Relaxed structures: amorphous SiO2/HfO2 with an oxide layer of 75% Yb and 25% La

Each slab has the added oxide between SiO2 below and HfO2 above. Learned potentials melted, quenched and relaxed it. DFT then relaxed only its middle, for up to 12 steps.

A slab (Hf24La2O108Si24Yb6), relaxed in r2SCAN:
164
Lattice="10.5 0 0 0 10.5 0 0 0 29" pbc="T T F"
O 1.267 0.123 5.162
O 2.345 2.781 5.334
O 0.49 7.967 5.267
O 6.557 0.323 5.357
O 9.202 10.196 5.403
O 3.813 0.568 5.474
O 9.549 5.747 5.655
Si 0.176 9.542 5.734
Si 2.338 1.19 5.792
O 1.743 5.409 5.82
O 5.148 8.707 5.763
O 7.135 4.186 5.98
O 4.388 4.452 6.048
Si 5.132 10.328 6.02
Si 0.481 6.482 6.053
O 7.004 6.656 6.076
Si 2.765 4.144 6.189
Si 7.849 10.387 6.288
Si 8.097 5.47 6.356
Si 6.256 7.944 6.695
Si 5.749 4.013 6.871
O 7.51 8.94 6.958
O 0.181 9.492 7.349
O 1.971 1.234 7.375
O 5.652 2.505 7.425
O 7.8 0.941 7.549
O 5.297 0.058 7.645
O 0.517 6.892 7.627
O 2.685 3.723 7.76
O 8.501 5.274 7.931
O 5.387 7.601 8.025
Si 6.307 1.23 8.197
O 5.978 4.854 8.261
Si 0.326 8.301 8.417
Si 2.272 2.344 8.505
Si 7.355 5.361 9.068
O 3.638 2.023 9.311
O 1.655 8.382 9.315
O 9.527 8.376 9.387
O 1.087 2.389 9.601
O 7.142 6.846 9.644
Si 5.699 7.629 9.689
O 6.126 1.519 9.784
O 10.114 0.29 10.143
O 5.71 9.142 10.185
Si 4.861 2.488 10.258
O 8.038 4.687 10.405
Si 0.155 1.692 10.735
O 5.291 3.939 10.653
Si 9.629 9.338 10.694
O 4.986 6.777 10.947
Si 1.714 8.099 10.898
O 9.451 2.726 11.062
O 1.988 6.488 11.287
O 2.973 8.898 11.437
O 8.289 9.53 11.537
Si 9.085 4.202 11.582
O 0.315 8.606 11.586
O 4.314 1.825 11.683
Yb 4.768 10.151 11.682
O 0.04 4.918 12.03
O 0.831 1.354 12.171
O 2.487 3.765 12.155
Yb 6.078 5.075 12.259
Si 1.652 5.18 12.299
Yb 3.818 7.298 12.736
Si 3.688 2.821 12.878
O 8.153 4.444 12.887
Si 7.946 10.157 13.012
O 6.417 0.194 13.085
O 9.001 0.861 13.325
O 4.768 3.842 13.486
O 4.285 9.165 13.534
Si 0.044 1.264 13.629
O 2.21 5.837 13.694
O 5.268 6.294 13.796
O 3.373 1.688 13.977
O 8.209 8.897 13.997
O 0.269 2.688 14.415
O 0.824 0.196 14.571
Yb 4.976 10.467 14.902
La 9.441 4.775 15.027
Yb 4.035 5.288 15.276
Yb 1.994 1.856 15.603
Si 7.926 8.824 15.619
La 1.346 8.761 15.809
O 6.393 9.309 15.855
O 8.405 7.296 16.027
O 3.054 3.599 16.097
O 8.272 3.567 16.102
O 3.064 7.085 16.072
O 8.926 9.98 16.242
O 3.17 10.494 16.181
O 4.562 5.259 17.591
O 0.015 8.127 17.577
O 9.864 5.21 17.681
O 1.937 1.809 17.838
O 9.785 1.873 17.844
O 7.238 1.777 17.911
O 4.479 1.86 17.951
O 2.042 5.262 18.037
O 7.356 5.348 17.973
Hf 8.571 0.228 18.054
Hf 8.53 3.539 18.098
Hf 3.238 6.865 18.065
Hf 8.718 6.946 18.09
O 2.423 8.818 18.052
Hf 3.275 0.218 18.218
Hf 3.33 3.583 18.154
O 7.736 8.775 18.183
O 4.932 7.266 19.118
O 4.931 10.275 19.223
Hf 5.957 5.355 19.341
O 10.127 10.378 19.33
Hf 0.616 1.811 19.413
Hf 5.936 1.845 19.403
Hf 0.613 5.241 19.44
Hf 0.78 8.657 19.39
Hf 6.258 8.783 19.504
O 4.81 3.671 19.595
O 10.004 3.555 19.656
O 10.024 6.984 19.703
O 2.047 3.46 19.849
O 7.281 3.522 19.827
O 2.082 0.132 19.882
O 7.344 0.129 19.903
O 2.101 7.019 19.87
O 7.33 6.979 19.918
O 0.911 1.79 21.526
O 6.157 1.796 21.531
O 0.902 5.294 21.53
O 6.154 5.29 21.516
O 0.904 8.785 21.532
O 6.157 8.786 21.524
O 3.435 1.788 21.725
O 8.683 1.792 21.719
O 3.428 5.29 21.718
O 8.681 5.293 21.729
O 3.432 8.788 21.719
O 8.683 8.793 21.732
Hf 2.32 0.038 22.011
Hf 7.571 0.042 22.015
Hf 2.318 3.539 22.009
Hf 7.567 3.543 22.01
Hf 2.314 7.039 22.013
Hf 7.569 7.041 22.01
Hf 4.903 1.79 23.114
Hf 10.154 1.792 23.108
Hf 4.905 5.289 23.101
Hf 10.152 5.291 23.117
Hf 4.903 8.787 23.107
Hf 10.155 8.791 23.119
O 0.948 0.041 23.481
O 3.757 0.037 23.538
O 6.196 0.039 23.482
O 9.008 0.048 23.543
O 0.947 3.543 23.481
O 3.756 3.541 23.535
O 6.197 3.546 23.482
O 9.006 3.54 23.538
O 0.946 7.042 23.491
O 3.756 7.039 23.534
O 6.196 7.036 23.477
O 9.005 7.042 23.544

A slab (Hf24La2O108Si24Yb6), relaxed in r2SCAN:
164
Lattice="10.5 0 0 0 10.5 0 0 0 30" pbc="T T F"
O 7.506 3.908 5.48
O 5.923 6.235 5.67
O 10.264 2.8 5.758
Si 6.281 4.722 6.242
Si 8.931 3.667 6.266
O 4.933 3.802 6.314
O 3.517 6.931 6.299
O 5.306 8.948 6.312
O 1.143 0.468 6.388
O 2.437 2.69 6.394
Si 5.055 7.336 6.536
O 4.754 1.205 6.606
O 9.44 5.187 6.576
Si 0.943 2.064 6.673
O 1.452 8.335 6.794
Si 3.985 2.627 6.943
O 1.377 5.684 7.119
Si 2.263 7.018 7.302
Si 4.836 10.209 7.271
Si 1.723 9.815 7.373
O 8.547 2.899 7.649
O 6.855 5.044 7.731
O 3.308 9.922 7.698
Si 10.419 5.594 7.798
O 5.298 7.05 8.123
O 0.447 2.175 8.243
O 3.798 2.827 8.547
O 10.167 6.987 8.574
O 5.816 10.239 8.576
Si 6.586 6.3 8.715
Si 9.658 3 8.828
O 7.691 7.498 8.78
O 1.031 9.946 8.794
O 8.981 0.318 8.94
O 2.628 7.058 8.883
O 10.247 4.505 8.98
Si 9.042 7.228 9.729
Si 10.193 9.968 9.678
Si 3.947 2.68 10.124
Si 5.692 0.072 10.201
O 6.315 5.791 10.194
O 8.97 2.668 10.257
O 9.621 8.621 10.318
Si 8.579 1.079 10.351
O 4.467 1.174 10.473
Si 2.647 7.226 10.478
O 7.059 0.866 10.675
O 2.482 2.954 10.722
O 4.954 3.755 10.779
O 2.8 8.767 10.778
O 8.915 6.107 10.855
O 3.825 6.234 11.028
O 9.946 0.43 11.082
Si 5.142 5.313 11.163
O 5.381 9.47 11.287
O 1.353 6.753 11.419
Si 2.078 2.662 12.27
Yb 3.5 9.889 12.274
La 9.258 4.483 12.414
O 2.123 1.058 12.461
O 0.615 3.261 12.563
O 5.621 5.565 12.689
Si 1.3 7.231 12.988
O 8.424 2.261 13.202
O 3.295 3.364 13.158
O 1.51 8.836 13.277
La 10.435 0.407 13.548
O 10.361 6.702 13.629
O 2.557 6.57 13.79
Hf 4.538 6.572 13.979
O 4.235 8.693 14.079
O 9.305 9.07 14.382
Si 7.774 1.936 14.666
O 6.707 0.723 14.77
Si 3.327 3.557 14.768
Si 9.826 7.667 14.964
O 1.835 0.426 15.073
O 4.187 4.923 15.154
O 6.008 7.123 15.241
O 1.904 3.222 15.373
O 7.265 3.284 15.412
Yb 2.289 8.944 15.447
O 9.159 1.433 15.508
Yb 5.77 9.503 15.476
O 8.621 6.754 15.637
O 4.217 2.462 15.702
O 0.617 7.818 15.911
Si 7.199 7.014 16.392
Yb 5.655 3.905 16.539
Hf 2.494 1.569 16.559
O 3.966 9.821 16.677
O 7.089 8.545 16.961
Hf 10.018 1.468 17.269
O 0.957 0.047 17.412
O 6.787 5.769 17.387
O 1.085 2.691 17.583
O 3.083 1.167 18.494
O 9.278 2.888 18.515
O 5.954 3.172 18.463
O 2.068 5.493 18.617
O 9.231 0.348 18.72
O 5.86 0.418 18.713
O 9.404 8.306 18.738
O 9.489 5.517 18.75
Hf 4.106 9.839 18.767
Hf 0.56 4.281 18.925
Yb 7.721 4.277 18.897
O 2.467 8.549 19.012
Yb 7.477 9.437 19.009
Hf 0.509 9.407 19.111
O 5.351 8.31 19.183
Hf 5.829 1.87 20.144
Hf 2.24 6.73 20.14
Hf 9.357 6.915 20.227
Hf 9.228 1.652 20.333
O 0.716 2.788 20.298
Hf 2.53 1.792 20.355
Hf 5.929 6.847 20.364
O 7.607 2.826 20.491
O 4.105 2.866 20.523
O 0.588 7.939 20.547
O 7.606 7.978 20.528
O 0.585 0.238 20.632
O 7.46 5.509 20.604
O 4.099 6.001 20.647
O 3.97 0.191 20.693
O 0.61 5.45 20.724
O 7.64 0.323 20.752
O 2.332 1.443 22.369
O 5.833 1.447 22.369
O 9.333 1.442 22.37
O 2.331 6.691 22.353
O 5.828 6.694 22.352
O 9.335 6.691 22.356
O 2.332 4.161 22.553
O 5.833 4.166 22.555
O 9.336 4.161 22.551
O 2.331 9.416 22.56
O 5.833 9.419 22.563
O 9.331 9.415 22.56
Hf 0.584 5.278 22.834
Hf 4.082 5.277 22.834
Hf 7.585 5.277 22.832
Hf 0.582 0.03 22.851
Hf 4.082 0.03 22.851
Hf 7.583 0.031 22.853
Hf 2.331 7.936 23.942
Hf 5.831 7.937 23.942
Hf 9.332 7.939 23.943
Hf 2.333 2.693 23.951
Hf 5.834 2.695 23.95
Hf 9.335 2.695 23.95
O 0.585 1.396 24.327
O 4.083 1.395 24.326
O 7.583 1.398 24.328
O 0.585 6.641 24.311
O 4.08 6.64 24.31
O 7.58 6.643 24.306
O 0.582 3.84 24.369
O 4.081 3.838 24.367
O 7.586 3.84 24.365
O 0.58 9.083 24.373
O 4.08 9.081 24.371
O 7.583 9.083 24.375

A slab (Hf24La2O108Si24Yb6), relaxed in r2SCAN:
164
Lattice="10.5 0 0 0 10.5 0 0 0 29" pbc="T T F"
O 0.204 5.249 5.079
O 2.096 7.242 5.212
O 9.776 2.42 5.334
O 10 7.893 5.435
O 7.37 8.236 5.417
O 7.091 1.838 5.48
O 4.869 7.239 5.548
O 8.949 10.359 5.543
Si 0.604 6.722 5.7
Si 10.411 3.842 5.916
Si 8.625 1.405 5.966
Si 8.78 8.806 6.016
O 4.255 3.054 6.084
Si 3.409 7.758 6.057
O 3.461 9.398 6.082
Si 6.324 7.329 6.27
Si 5.748 2.313 6.367
O 1.421 3.504 6.499
O 7.015 5.874 6.459
O 9.135 4.276 6.829
O 5.224 0.851 6.888
Si 2.862 2.906 7.006
Si 3.783 0.12 7.113
O 2.651 1.291 7.075
O 6.499 3.457 7.239
Si 7.624 4.631 7.283
O 0.657 6.54 7.317
O 3.221 7.095 7.535
O 8.755 1.414 7.609
O 6.136 8.044 7.734
O 8.639 8.682 7.664
Si 1.826 6.92 8.358
O 3.176 3.6 8.464
Si 7.291 8.768 8.624
O 3.758 9.966 8.574
O 7.843 4.937 8.847
O 7.026 10.352 8.871
Si 8.143 1.031 9.038
O 1.696 8.332 9.203
O 2.014 5.768 9.459
O 7.464 2.337 9.698
Si 2.619 9.612 9.693
Si 2.85 4.409 9.832
O 1.526 0.332 9.901
O 9.351 0.453 9.932
O 9.708 3.582 10.008
Si 8.086 3.835 10.018
O 7.544 8.004 10.015
O 4.228 4.624 10.57
Si 0.186 0.434 10.814
O 1.771 3.608 10.774
O 3.358 9.373 11.126
Si 0.247 3.455 11.23
O 7.475 4.35 11.386
Si 7.391 7.853 11.631
O 0.141 1.858 11.758
O 5.796 7.383 11.857
O 0.128 9.8 11.948
Yb 5.544 4.452 12.1
O 8.51 6.786 12.165
O 10.253 4.545 12.326
O 7.4 9.308 12.346
O 5.467 2.259 12.444
La 5.364 10.257 12.463
La 1.956 8.441 12.863
Si 9.376 5.732 13.058
O 3.905 5.921 13.142
Si 5.109 6.988 13.35
O 0.115 6.766 13.599
Yb 10.299 0.627 13.782
O 6.367 6.092 13.836
Si 4.844 2.381 13.937
O 3.293 2.887 13.89
O 4.58 8.403 13.995
O 1.79 10.316 13.952
O 8.709 5.028 14.365
O 4.778 0.887 14.545
O 5.524 3.687 14.666
O 8.508 1.543 14.891
O 0.585 2.051 15.078
Yb 3.31 4.719 15.063
O 1.143 4.892 15.146
Si 0.792 6.454 15.096
O 2.141 7.341 15.171
Yb 2.57 1.296 15.303
O 9.643 9.813 15.489
Hf 6.651 5.173 15.629
Yb 9.832 3.641 15.713
O 4.708 6.19 15.892
Si 8.543 0.465 16.061
O 10.18 6.789 16.186
Yb 3.908 8.139 16.258
O 7.391 9.825 16.438
O 7.455 6.87 16.466
O 2.846 3.147 16.591
O 7.855 3.767 16.611
Hf 8.985 8.225 16.647
O 2.828 10.086 16.618
O 8.759 1.001 17.609
O 5.887 4.924 17.697
O 0.172 4.29 17.824
O 0.033 8.844 17.936
O 5.551 8.591 17.983
O 0.964 1.292 18.184
O 6.052 1.491 18.195
Hf 1.795 3.095 18.229
Hf 1.855 9.825 18.284
Hf 6.622 6.641 18.4
O 2.94 8.071 18.421
Hf 7.006 3.404 18.45
Hf 7.031 10.224 18.459
O 8.117 8.18 18.568
O 8.006 5.384 19.117
O 3.287 2.887 19.416
O 8.667 2.968 19.504
O 3.349 10.413 19.519
Hf 9.863 1.373 19.578
Hf 9.834 4.792 19.629
Hf 4.413 8.594 19.695
Hf 4.634 1.59 19.759
Hf 9.727 8.55 19.768
O 8.523 10.333 19.845
O 0.061 6.69 20.044
O 0.587 3.154 20.142
O 5.652 6.969 20.095
O 0.578 10.088 20.142
O 5.801 10.147 20.129
O 5.938 3.097 20.178
O 4.576 1.446 21.799
O 9.827 1.447 21.798
O 4.576 4.947 21.801
O 9.826 4.946 21.796
O 4.576 8.445 21.797
O 9.825 8.452 21.797
O 7.105 1.444 21.998
O 1.855 1.45 21.993
O 1.855 4.949 21.994
O 7.103 4.943 21.994
O 7.104 8.447 21.996
O 1.854 8.451 21.99
Hf 0.74 3.2 22.281
Hf 5.989 3.193 22.284
Hf 0.74 6.701 22.278
Hf 5.99 6.695 22.283
Hf 0.737 10.201 22.279
Hf 5.989 10.196 22.284
Hf 3.324 1.447 23.384
Hf 8.577 1.445 23.386
Hf 3.326 4.948 23.386
Hf 8.577 4.945 23.381
Hf 3.324 8.449 23.381
Hf 8.576 8.448 23.384
O 2.179 3.2 23.81
O 4.62 3.196 23.758
O 7.43 3.196 23.811
O 9.871 3.199 23.754
O 2.18 6.701 23.805
O 4.622 6.7 23.757
O 7.432 6.695 23.806
O 9.873 6.7 23.751
O 2.173 10.2 23.809
O 4.614 10.196 23.752
O 7.425 10.197 23.817
O 9.868 10.201 23.753

A slab (Hf24La2O108Si24Yb6), relaxed in r2SCAN:
164
Lattice="10.5 0 0 0 10.5 0 0 0 29" pbc="T T F"
O 7.592 0.254 5.233
O 5.003 0.852 5.224
O 8.409 8.034 5.238
O 2.281 0.068 5.51
O 10.147 10.115 5.459
O 7.334 5.437 5.611
O 4.732 4.597 5.673
O 6.743 2.852 5.779
Si 8.635 9.6 5.761
Si 6.46 1.243 5.894
O 2.041 4.934 5.947
Si 3.574 0.929 6.022
O 3.147 2.494 5.977
O 9.927 5.965 6.043
Si 8.407 6.592 6.069
Si 6.264 4.363 6.229
Si 3.355 4.049 6.362
Si 0.918 10.482 6.408
Si 0.693 5.272 6.814
O 0.814 1.424 7.13
O 8.428 9.501 7.37
O 3.861 0.274 7.497
O 6.341 0.931 7.486
O 0.218 3.897 7.479
O 7.872 6.981 7.561
O 0.94 9.397 7.612
O 5.873 8.886 7.677
O 6.105 4.55 7.86
O 3.555 4.084 7.987
O 1.153 6.205 8.042
Si 7.405 8.448 8.066
Si 5.293 10.36 8.138
Si 0.314 2.493 8.22
O 9.287 2.164 8.613
Si 4.897 4.13 8.901
Si 0.583 9.399 9.214
O 1.258 2.582 9.541
O 5.382 2.708 9.535
Si 1.104 6.555 9.594
O 9.784 10.293 9.576
O 0.249 7.919 9.726
O 7.526 8.553 9.657
O 5.052 10.394 9.726
Si 9.096 1.192 9.905
O 2.636 6.824 10.039
O 1.783 9.97 10.148
O 7.538 1.141 10.236
O 4.541 4.995 10.218
O 5.298 7.439 10.321
O 0.278 5.4 10.38
Si 6.375 2.178 10.691
Si 4.058 6.501 10.755
Si 6.718 7.995 10.968
Si 0.987 2.431 11.129
O 9.961 1.78 11.226
Si 5.064 10.313 11.348
O 7.083 3.43 11.394
Si 2.081 10.309 11.713
O 5.474 1.356 11.791
O 2.072 1.459 11.803
O 7.649 7.051 11.815
O 6.197 9.299 11.845
Si 0.162 5.095 11.989
O 3.635 9.905 11.998
O 1.137 3.748 12.066
O 3.87 6.386 12.322
O 9.183 4.566 12.49
Si 7.882 3.659 12.816
O 0.514 6.385 12.808
O 1.036 9.79 12.819
La 4.225 4.252 13.03
Yb 9.152 7.412 13.292
O 8.233 2.225 13.534
O 8.617 9.421 13.585
Yb 9.736 0.576 13.781
O 6.732 4.265 13.785
O 4.287 2.365 14.398
O 7.928 7.027 14.82
Yb 6.334 2.119 14.903
O 2.301 4.45 14.89
O 4.611 5.416 14.992
La 1.873 8.752 15.057
O 1.028 0.815 15.269
O 0.032 7.639 15.423
Yb 2.493 2.448 15.545
Yb 7.487 9.062 15.497
O 8.944 0.39 15.748
Yb 6.614 5.702 15.662
O 5.873 0.282 15.845
Si 3.192 5.501 15.785
O 2.849 7.032 16.089
O 5.834 7.779 16.162
O 6.317 3.517 16.389
Hf 10.422 0.747 17.03
O 1.057 2.559 17.236
O 3.385 4.877 17.323
O 8.573 8.615 17.313
O 0.757 9.321 17.28
O 3.639 2.1 17.361
O 8.762 5.565 17.45
Hf 10.229 7.375 17.377
O 0.841 5.598 17.45
O 3.521 9.281 17.458
Hf 4.858 0.379 17.56
O 9.075 2.319 17.582
O 5.851 5.703 17.775
Hf 5.08 7.691 17.943
Hf 5.144 3.735 17.989
Hf 10.211 4.02 17.958
O 6.044 9.514 18.349
O 6.014 1.752 18.416
O 1.073 0.603 18.953
Hf 2.263 5.696 18.99
O 1.19 7.496 18.968
Hf 2.127 9.318 18.953
Hf 2.324 2.214 19.062
Hf 7.781 2.227 19.122
Hf 7.541 5.703 19.097
Hf 7.822 8.986 19.119
O 1.169 3.94 19.373
O 6.572 3.932 19.375
O 3.664 7.24 19.405
O 6.509 7.412 19.383
O 3.604 0.445 19.485
O 8.645 0.361 19.472
O 9.03 7.335 19.531
O 3.722 3.81 19.552
O 9.005 3.961 19.575
O 2.514 2.139 21.168
O 7.763 2.143 21.179
O 2.511 5.643 21.172
O 7.758 5.645 21.184
O 2.51 9.134 21.168
O 7.757 9.138 21.18
O 5.043 2.138 21.369
O 10.29 2.14 21.373
O 5.041 5.639 21.366
O 10.287 5.64 21.372
O 5.039 9.136 21.374
O 10.286 9.136 21.377
Hf 3.929 0.387 21.651
Hf 9.178 0.388 21.662
Hf 3.927 3.888 21.65
Hf 9.175 3.889 21.665
Hf 3.924 7.387 21.653
Hf 9.171 7.388 21.667
Hf 1.268 2.136 22.756
Hf 6.512 2.137 22.762
Hf 1.262 5.637 22.758
Hf 6.507 5.638 22.766
Hf 1.266 9.134 22.758
Hf 6.511 9.136 22.766
O 2.56 0.385 23.122
O 7.808 0.39 23.134
O 2.561 3.884 23.125
O 7.807 3.885 23.14
O 2.561 7.39 23.132
O 7.807 7.392 23.145
O 0.12 0.388 23.185
O 5.365 0.389 23.185
O 0.12 3.89 23.187
O 5.364 3.89 23.182
O 0.118 7.385 23.189
O 5.364 7.384 23.185

A slab (Hf24La2O108Si24Yb6), relaxed in r2SCAN:
164
Lattice="10.5 0 0 0 10.5 0 0 0 29" pbc="T T F"
O 1.678 7.81 5.002
O 2.26 10.498 5.235
O 1.025 2.388 5.444
O 1.518 5.007 5.5
O 9.948 6.637 5.467
O 4.038 8.484 5.654
O 7.526 5.428 5.773
Si 1.042 6.544 5.783
Si 2.509 8.99 5.76
Si 2.102 1.363 6.11
O 3.497 2.172 6.1
O 5.216 6.1 6.135
O 5.747 3.474 6.175
Si 0.705 3.779 6.219
O 9.637 4.157 6.193
O 5.687 0.768 6.26
Si 9.001 5.64 6.321
Si 6.244 4.941 6.62
Si 4.978 2.168 6.714
Si 4.938 7.596 6.662
O 6.199 8.6 6.934
O 2.074 9.091 7.312
O 1.365 6.654 7.382
Si 6.011 10.142 7.401
O 1.629 1.094 7.658
O 0.963 3.523 7.822
O 8.922 6.267 7.813
O 4.189 7.248 8.03
O 7.383 0.137 8.069
O 9.574 1.588 8.118
O 6.573 4.87 8.227
Si 1.471 7.997 8.308
O 4.911 2.234 8.357
O 4.709 10.22 8.427
Si 0.591 2.062 8.462
O 10.448 8.305 8.735
Si 8.236 1.189 8.937
Si 9.418 7.083 9.161
Si 4.532 1.009 9.346
O 7.351 2.549 9.258
Si 7.556 4.191 9.406
Si 3.823 6.925 9.564
O 2.426 7.804 9.623
O 9.107 4.276 9.667
O 7.93 7.582 9.707
O 0.797 2.266 10.033
O 3.165 0.923 10.231
O 3.481 5.5 10.221
O 10.272 6.434 10.348
O 8.527 0.484 10.374
O 5.249 7.334 10.375
O 5.674 0.955 10.493
La 0.875 4.532 10.606
O 6.836 5.205 10.609
Si 6.811 6.847 10.588
Si 3.034 0.476 11.774
Si 8.385 0.523 11.948
Si 5.59 1.702 11.899
O 3.203 9.376 12
O 5.618 3.268 12.059
Yb 4.67 5.317 12.157
O 7.05 7.26 12.163
O 1.745 1.003 12.6
O 4.238 1.183 12.634
O 7.054 1.307 12.61
O 9.56 1.373 12.623
O 8.31 9.542 12.579
O 0.583 3.583 12.931
O 2.96 4.753 12.986
O 5.68 9.445 13.032
Si 0.495 1.987 13.058
Si 7.098 8.584 13.053
Si 4.125 8.828 13.243
O 4.348 7.27 13.456
O 6.198 5.056 13.79
Yb 7.001 3.249 13.903
O 3.572 9.721 14.525
O 7.204 8.297 14.644
O 0.603 1.577 14.654
Yb 2.068 4.48 14.791
Hf 2.454 0.773 15.198
Yb 6.036 6.538 15.209
O 5.809 2.179 15.311
O 3.07 2.654 15.342
O 8.277 3.414 15.642
La 6.023 10.224 15.639
O 4.506 4.932 16.126
Yb 9.898 2.137 16.386
O 0.636 3.833 16.397
O 1.982 6.097 16.418
O 7.518 5.828 16.515
O 4.777 7.715 16.502
O 8.031 0.634 16.637
O 1.204 0.343 16.667
O 4.018 0.728 16.704
Hf 4.605 2.973 16.654
Si 7.864 4.352 16.946
Hf 3.744 6.332 17.363
O 6.484 3.733 17.731
O 9.138 4.023 17.935
Hf 0.923 5.112 17.91
O 2.919 3.965 17.965
O 2.689 9.226 18.294
O 9.617 9.282 18.344
O 6.099 9.865 18.317
Hf 8.102 0.207 18.535
Hf 0.901 10.344 18.525
Hf 4.128 0.183 18.613
O 9.97 1.337 18.566
O 4.71 2.117 18.83
O 10.262 6.473 18.791
O 2.31 6.361 18.967
O 4.628 7.175 19.221
O 2.346 1.15 19.313
O 7.642 7.083 19.546
O 7.556 1.796 19.607
Hf 2.843 3.095 19.714
Yb 9.449 3.055 19.78
Hf 6.247 3.313 19.752
Hf 9.428 7.87 19.766
Hf 6.178 8.284 19.783
O 0.986 3.949 19.927
Hf 2.792 7.993 19.877
O 0.942 9.094 20.253
O 4.359 9.505 20.335
O 7.89 9.524 20.312
O 4.453 4.174 20.361
O 7.82 4.321 20.377
O 2.654 2.996 21.94
O 6.156 2.996 21.942
O 9.656 2.997 21.943
O 2.656 8.246 21.929
O 6.153 8.248 21.93
O 9.656 8.251 21.928
O 2.655 0.272 22.124
O 6.155 0.273 22.127
O 9.655 0.277 22.125
O 2.656 5.52 22.135
O 6.157 5.521 22.133
O 9.656 5.523 22.123
Hf 0.905 4.405 22.424
Hf 4.405 4.406 22.425
Hf 7.906 4.405 22.425
Hf 0.904 9.658 22.411
Hf 4.404 9.656 22.41
Hf 7.905 9.659 22.41
Hf 2.655 1.738 23.519
Hf 6.155 1.738 23.522
Hf 9.656 1.739 23.523
Hf 2.656 6.994 23.516
Hf 6.157 6.995 23.516
Hf 9.656 6.993 23.51
O 0.905 0.589 23.942
O 4.404 0.59 23.94
O 7.905 0.589 23.944
O 0.906 3.032 23.896
O 4.404 3.031 23.894
O 7.904 3.031 23.898
O 0.901 5.844 23.945
O 4.406 5.845 23.948
O 7.909 5.845 23.945
O 0.904 8.284 23.882
O 4.403 8.285 23.883
O 7.902 8.284 23.879

A slab (Hf24La2O108Si24Yb6), relaxed in r2SCAN:
164
Lattice="10.5 0 0 0 10.5 0 0 0 29" pbc="T T F"
O 0.426 2.668 5.044
O 5.72 2.302 5.109
O 3.056 2.138 5.166
O 8.345 2.953 5.196
O 6.562 4.777 5.674
Si 6.883 3.196 5.804
Si 9.728 3.36 5.904
Si 4.426 1.811 5.957
Si 1.737 2.535 6
O 10.031 4.957 6.029
O 4.343 6.039 5.999
O 3.531 8.483 6.077
O 1.696 6.511 6.178
O 4.562 0.267 6.333
Si 3.181 6.99 6.579
Si 5.746 5.693 6.723
O 1.871 3.975 6.768
Si 0.891 5.282 6.869
O 1.403 1.349 7.076
O 6.633 6.939 7.211
Si 4.098 9.515 7.2
O 4.299 2.592 7.38
O 6.863 2.815 7.399
O 9.836 2.84 7.459
O 9.449 0.381 7.933
Si 0.095 1.511 8.031
O 5.412 4.876 8.085
O 5.341 8.984 8.089
Si 5.512 3.273 8.199
O 3.284 7.019 8.213
O 7.892 8.933 8.261
O 0.522 5.616 8.408
Si 6.588 8.017 8.415
O 0.483 8.591 8.36
O 2.936 9.624 8.351
Si 9.484 9.397 8.666
Si 2.142 8.273 8.798
O 0.297 1.867 9.59
O 5.635 2.746 9.748
O 8.511 5.612 9.728
Si 10.144 5.561 9.755
O 6.362 7.172 9.765
O 9.617 9.585 10.293
O 2.269 7.96 10.363
O 0.248 4.289 10.485
O 10.496 6.84 10.628
O 4.21 0.794 10.72
Si 7.399 6.358 10.682
O 1.52 0.043 10.85
Si 0.746 2.829 10.805
Si 5.524 1.73 11.044
O 2.307 2.512 11.085
Si 2.763 0.955 11.398
O 6.767 0.819 11.466
Si 1.307 7.255 11.469
Si 0.209 9.825 11.463
O 7.979 7.557 11.617
O 6.711 5.259 11.684
O 1.97 6.033 12.204
O 0.036 2.666 12.267
O 0.721 8.541 12.337
O 5.199 2.556 12.464
O 9.91 0.207 12.607
O 2.821 0.555 12.943
Si 8.227 7.48 13.214
Yb 7.555 0.202 13.314
Si 6.465 5.242 13.305
Si 10.162 1.619 13.406
O 9.585 6.647 13.434
O 4.908 4.822 13.675
O 6.885 6.721 13.822
Si 4.68 3.138 13.884
O 8.386 8.886 13.941
O 8.685 1.948 13.958
Yb 2.639 5.325 13.977
O 7.389 4.195 14.12
O 3.117 3.003 14.175
O 0.665 1.53 14.647
Yb 9.448 4.92 14.576
O 2.475 7.32 14.626
Hf 2.672 0.727 14.888
O 0.978 4.622 15.019
O 5.451 2.689 15.237
O 7.026 0.632 15.322
La 0.14 8.037 15.319
O 4.202 9.977 15.346
Hf 7.458 2.541 15.624
O 1.665 9.763 15.857
O 9.332 6.355 16.102
Hf 3.356 8.205 16.128
O 9.117 3.534 16.187
Yb 0.782 2.976 16.336
O 2.599 1.71 16.668
O 4.717 6.876 16.726
La 5.34 0.519 17.181
O 1.832 7.234 17.164
O 7.415 1.818 17.657
O 6.754 4.286 17.807
O 10.336 1.605 17.92
Yb 8.752 5.364 17.87
O 3.485 9.464 17.913
Yb 1.631 0.262 17.999
O 0.333 4.236 18.043
O 10.282 9.489 18.006
O 7.072 9.669 18.089
O 3.424 4.754 18.235
Hf 5.366 5.748 18.224
Hf 8.727 0.351 18.451
Hf 1.586 5.801 18.528
O 7.21 6.755 18.578
O 10.167 6.616 18.924
O 5.065 2.072 19.084
O 1.909 1.993 19.419
Hf 6.941 3.023 19.441
O 4.957 7.2 19.55
Hf 0.003 2.933 19.604
Hf 3.495 3.229 19.616
Hf 0.109 8.351 19.648
Hf 6.783 8.401 19.593
Hf 3.498 8.543 19.689
O 8.677 1.674 19.916
O 8.721 4.209 19.872
O 1.953 7.214 19.874
O 1.699 9.719 20.023
O 5.337 4.417 20.073
O 8.72 9.35 20.057
O 5.207 9.657 20.126
O 1.666 4.407 20.169
O 3.477 3.208 21.726
O 6.984 3.205 21.729
O 10.474 3.207 21.729
O 3.475 8.46 21.719
O 6.979 8.454 21.721
O 10.474 8.459 21.718
O 3.478 0.486 21.915
O 6.977 0.482 21.91
O 10.474 0.486 21.913
O 3.474 5.732 21.922
O 6.977 5.732 21.921
O 10.472 5.733 21.921
Hf 1.722 4.618 22.211
Hf 5.225 4.62 22.213
Hf 8.724 4.615 22.216
Hf 1.724 9.871 22.199
Hf 5.226 9.869 22.202
Hf 8.725 9.865 22.198
Hf 6.978 1.948 23.308
Hf 3.477 1.954 23.308
Hf 10.474 1.95 23.308
Hf 3.472 7.208 23.305
Hf 6.975 7.205 23.307
Hf 10.473 7.207 23.305
O 1.725 0.804 23.727
O 5.229 0.804 23.731
O 8.723 0.799 23.728
O 1.727 3.245 23.683
O 5.224 3.246 23.682
O 8.726 3.242 23.691
O 1.722 6.058 23.735
O 5.224 6.06 23.735
O 8.722 6.056 23.738
O 1.721 8.499 23.671
O 5.221 8.5 23.677
O 8.725 8.497 23.677
